Relaxed structures from a DFT study of the step O-H* + MoOCl4 → O-MoOCl3* + HCl on α-cristobalite SiO2(101) with 4.9 single silanols per nm²

They can include metastable forms, forms that only their symmetry keeps from distorting, and reference structures, such as a clean host or a free molecule. Many lattices were held, and may come from another functional. Learned potentials proposed many of the starting structures, and made any amorphous part.

A slab (3 Cl, 15 H, 1 Mo, 65 O and 32 Si atoms), relaxed in r2SCAN+rVV10 with the first 40 atoms held:
116
Lattice="12.8567 0 0 -2.0524 12.6918 0 0 0 21" pbc="T T F"
H 7.08 2.814 4.75
H 3.353 5.987 4.75
H -0.375 9.16 4.75
H 8.755 12.333 4.75
H 1.73 0.184 5.224
H 10.859 3.357 5.224
H 7.132 6.53 5.224
H 3.405 9.703 5.224
O 5.86 1.102 6.082
Si 6.589 2.542 6.105
O 2.133 4.275 6.082
Si 2.862 5.715 6.105
O 11.262 7.448 6.082
Si -0.866 8.888 6.105
O 7.535 10.621 6.082
Si 8.264 12.061 6.105
O 9.267 0.518 6.524
O 5.539 3.691 6.524
O 1.812 6.864 6.524
O 10.941 10.037 6.524
Si 2.254 0.295 6.593
O 0 2.816 6.648
Si 11.383 3.467 6.593
O 9.129 5.989 6.648
Si 7.656 6.64 6.593
O 5.402 9.162 6.648
Si 3.929 9.813 6.593
O 1.675 12.335 6.648
O 2.383 1.84 7.04
O 11.512 5.013 7.04
O 7.785 8.186 7.04
O 4.058 11.358 7.04
Si 5.232 0.017 7.095
Si 1.505 3.19 7.095
Si 10.634 6.363 7.095
Si 6.907 9.536 7.095
O 7.806 2.577 7.164
O 4.078 5.75 7.164
O 0.351 8.923 7.164
O 9.481 12.096 7.164
Si 9.102 1.718 7.599
O 10.41 2.67 7.617
Si 5.38 4.895 7.601
O 6.683 5.848 7.617
Si 1.648 8.065 7.604
O 2.954 9.018 7.618
Si 10.779 11.239 7.602
O -0.771 12.193 7.617
O 5.249 0.645 8.585
O 1.561 3.816 8.582
O 10.651 6.996 8.58
O 6.956 10.163 8.577
O 8.87 1.132 9.084
O 5.19 4.331 9.106
O 1.429 7.498 9.103
O 10.576 10.681 9.103
O 0.113 2.112 9.95
Si 0.89 3.528 10.015
O 9.277 5.304 10.034
Si 10.032 6.736 10.048
O 5.516 8.481 9.994
Si 6.322 9.886 10.029
O 1.826 11.622 10.023
Si 4.654 0.35 10.051
O 3.61 1.527 10.447
O -0.13 4.721 10.368
O 9.01 7.927 10.419
O 5.295 11.084 10.371
Si 9.421 1.31 10.596
Si 5.72 4.523 10.626
Si 1.957 7.635 10.628
Si 11.098 10.851 10.626
O 10.892 0.655 10.716
O 7.18 3.876 10.817
O 3.44 7.018 10.759
O -0.287 10.206 10.781
O 9.566 2.867 10.992
O 5.834 0.372 11.147
Si 12.407 1.077 11.068
Si 8.723 4.241 11.133
O 5.818 6.071 11.064
O 11.23 6.753 11.135
Si 4.962 7.44 11.113
O 2.064 9.186 11.091
Si 1.246 10.578 11.115
O -1.63 12.409 11.06
O 2.052 3.516 11.153
O 7.477 9.893 11.152
Si 3.413 2.733 11.492
Si -0.344 5.85 11.515
Si 5.105 12.205 11.519
O 8.413 0.529 11.59
O 4.67 3.724 11.575
O 0.954 6.816 11.597
Si 8.813 9.069 11.562
O 10.079 10.072 11.598
O 12.528 1.859 12.494
O 1.447 11.334 12.549
O 8.836 4.854 12.627
O 5.156 8.065 12.597
H 4.967 9 12.753
O -0.679 5.119 12.927
O 4.92 11.365 12.899
O 3.224 2.107 13.013
H -0.44 4.186 12.997
H 9.716 5.051 12.971
O 8.682 8.447 13.045
H 0.08 1.378 13.228
H 7.901 7.92 13.237
H 1.353 10.816 13.355
H 4.64 11.846 13.685
Cl 5.857 1.584 14.15
Cl 1.512 0.201 14.555
Mo 3.612 1.21 14.569
Cl 2.276 11.956 15.609
O 3.38 2.296 15.792

A slab (3 Cl, 15 H, 1 Mo, 65 O and 32 Si atoms), relaxed in rev-vdW-DF2 with the first 40 atoms held:
116
Lattice="12.8567 0 0 -2.0524 12.6918 0 0 0 21" pbc="T T F"
H 7.08 2.814 4.75
H 3.353 5.987 4.75
H -0.375 9.16 4.75
H 8.755 12.333 4.75
H 1.73 0.184 5.224
H 10.859 3.357 5.224
H 7.132 6.53 5.224
H 3.405 9.703 5.224
O 5.86 1.102 6.082
Si 6.589 2.542 6.105
O 2.133 4.275 6.082
Si 2.862 5.715 6.105
O 11.262 7.448 6.082
Si -0.866 8.888 6.105
O 7.535 10.621 6.082
Si 8.264 12.061 6.105
O 9.267 0.518 6.524
O 5.539 3.691 6.524
O 1.812 6.864 6.524
O 10.941 10.037 6.524
Si 2.254 0.295 6.593
O 0 2.816 6.648
Si 11.383 3.467 6.593
O 9.129 5.989 6.648
Si 7.656 6.64 6.593
O 5.402 9.162 6.648
Si 3.929 9.813 6.593
O 1.675 12.335 6.648
O 2.383 1.84 7.04
O 11.512 5.013 7.04
O 7.785 8.186 7.04
O 4.058 11.358 7.04
Si 5.232 0.017 7.095
Si 1.505 3.19 7.095
Si 10.634 6.363 7.095
Si 6.907 9.536 7.095
O 7.806 2.577 7.164
O 4.078 5.75 7.164
O 0.351 8.923 7.164
O 9.481 12.096 7.164
Si 9.103 1.713 7.62
O 10.419 2.671 7.648
Si 5.381 4.89 7.623
O 6.692 5.849 7.649
Si 1.649 8.06 7.626
O 2.963 9.019 7.649
Si 10.78 11.235 7.623
O -0.762 12.193 7.648
O 5.249 0.653 8.599
O 1.567 3.825 8.594
O 10.65 7.007 8.591
O 6.961 10.175 8.587
O 8.857 1.112 9.11
O 5.179 4.313 9.134
O 1.417 7.478 9.131
O 10.561 10.663 9.131
O 0.113 2.098 9.967
Si 0.881 3.533 10.033
O 5.515 8.468 10.008
Si 6.312 9.892 10.045
O 1.825 11.607 10.048
Si 4.644 0.354 10.074
O 9.277 5.292 10.058
Si 10.022 6.744 10.069
O -0.164 4.725 10.375
O 8.977 7.933 10.439
O 5.258 11.088 10.378
O 3.576 1.53 10.467
Si 9.433 1.284 10.628
O 10.904 0.597 10.735
Si 5.734 4.501 10.66
Si 1.967 7.607 10.664
Si -1.75 10.827 10.661
O 7.194 3.821 10.842
O 3.453 6.962 10.784
O -0.277 10.147 10.799
O 9.615 2.849 11.027
Si 12.42 1.056 11.102
O 5.866 6.059 11.103
Si 4.976 7.422 11.147
O 2.108 9.165 11.136
O -1.584 12.394 11.1
O 5.821 0.399 11.193
O 2.036 3.543 11.197
Si 8.74 4.219 11.173
O 11.222 6.786 11.173
O 7.462 9.926 11.192
Si 1.256 10.553 11.154
Si 3.397 2.735 11.535
O 8.419 0.516 11.645
O 4.675 3.717 11.632
Si -0.364 5.844 11.552
Si 8.792 9.07 11.607
Si 5.089 12.199 11.555
O 0.96 6.794 11.655
O 10.083 10.062 11.659
O 12.522 1.85 12.539
O 5.166 8.056 12.644
O 1.437 11.314 12.602
O 8.838 4.828 12.682
H 4.956 8.998 12.797
O 4.897 11.335 12.936
H -0.482 4.152 13.028
H 9.729 5.017 13.034
O -0.731 5.095 12.963
O 3.203 2.102 13.065
O 8.643 8.439 13.098
H 0.083 1.366 13.28
H 7.824 7.948 13.289
H 1.367 10.776 13.41
H 4.646 11.824 13.74
Cl 5.839 1.593 14.236
Cl 1.483 0.21 14.635
Mo 3.586 1.231 14.65
Cl 2.239 11.981 15.717
O 3.343 2.346 15.865

A slab (3 Cl, 15 H, 1 Mo, 65 O and 32 Si atoms), relaxed in PBEsol with the first 40 atoms held:
116
Lattice="12.8567 0 0 -2.0524 12.6918 0 0 0 21" pbc="T T F"
H 7.08 2.814 4.75
H 3.353 5.987 4.75
H -0.375 9.16 4.75
H 8.755 12.333 4.75
H 1.73 0.184 5.224
H 10.859 3.357 5.224
H 7.132 6.53 5.224
H 3.405 9.703 5.224
O 5.86 1.102 6.082
Si 6.589 2.542 6.105
O 2.133 4.275 6.082
Si 2.862 5.715 6.105
O 11.262 7.448 6.082
Si -0.866 8.888 6.105
O 7.535 10.621 6.082
Si 8.264 12.061 6.105
O 9.267 0.518 6.524
O 5.539 3.691 6.524
O 1.812 6.864 6.524
O 10.941 10.037 6.524
Si 2.254 0.295 6.593
O 0 2.816 6.648
Si 11.383 3.467 6.593
O 9.129 5.989 6.648
Si 7.656 6.64 6.593
O 5.402 9.162 6.648
Si 3.929 9.813 6.593
O 1.675 12.335 6.648
O 2.383 1.84 7.04
O 11.512 5.013 7.04
O 7.785 8.186 7.04
O 4.058 11.358 7.04
Si 5.232 0.017 7.095
Si 1.505 3.19 7.095
Si 10.634 6.363 7.095
Si 6.907 9.536 7.095
O 7.806 2.577 7.164
O 4.078 5.75 7.164
O 0.351 8.923 7.164
O 9.481 12.096 7.164
Si 9.104 1.716 7.612
O 10.416 2.67 7.637
Si 5.383 4.893 7.619
O 6.69 5.85 7.636
Si 1.65 8.063 7.623
O 2.961 9.019 7.637
Si 10.781 11.239 7.617
O -0.763 12.192 7.636
O 5.245 0.626 8.605
O 1.582 3.81 8.595
O 10.644 6.994 8.592
O 6.963 10.159 8.589
O 8.854 1.128 9.103
O 5.201 4.344 9.141
O 1.423 7.513 9.139
O 10.57 10.698 9.134
O 0.105 2.099 9.945
Si 0.893 3.517 10.029
O 5.494 8.478 10.011
Si 6.312 9.884 10.043
Si 4.655 0.343 10.085
O 9.253 5.307 10.063
Si 10.023 6.74 10.07
O 1.823 11.61 10.094
O -0.137 4.718 10.359
O 9.004 7.943 10.445
O 5.279 11.095 10.366
O 3.605 1.53 10.468
Si 9.411 1.308 10.621
O 10.884 0.639 10.736
Si 5.715 4.54 10.678
Si 1.936 7.634 10.682
Si 11.081 10.871 10.67
O 3.426 7.015 10.82
O -0.306 10.204 10.837
O 7.174 3.884 10.908
O 9.571 2.867 11.024
Si 12.392 1.097 11.1
O 5.814 6.089 11.137
O -1.628 12.429 11.127
O 5.836 0.392 11.194
O 2.033 3.501 11.203
Si 8.731 4.25 11.195
O 11.225 6.759 11.165
Si 4.949 7.464 11.17
O 2.041 9.179 11.189
O 7.453 9.904 11.19
Si 1.225 10.581 11.202
Si 3.408 2.723 11.537
Si -0.363 5.821 11.539
Si 5.103 12.194 11.545
O 8.416 0.523 11.636
O 4.657 3.735 11.628
Si 8.795 9.076 11.606
O 0.941 6.788 11.653
O 10.058 10.096 11.652
O 12.486 1.927 12.513
O 5.154 8.118 12.649
O 1.407 11.342 12.647
O 8.904 4.851 12.694
H 4.986 9.074 12.777
H -0.533 4.083 12.935
O -0.733 5.044 12.931
O 4.916 11.327 12.921
H 9.821 5.019 12.993
O 3.238 2.077 13.065
O 8.658 8.459 13.098
H 0.091 1.468 13.252
H 7.842 7.965 13.29
H 1.334 10.808 13.458
H 4.587 11.824 13.695
Cl 5.759 1.301 14.357
Cl 1.319 0.308 14.546
Mo 3.477 1.158 14.64
O 3.278 2.284 15.841
Cl 1.89 11.883 15.763
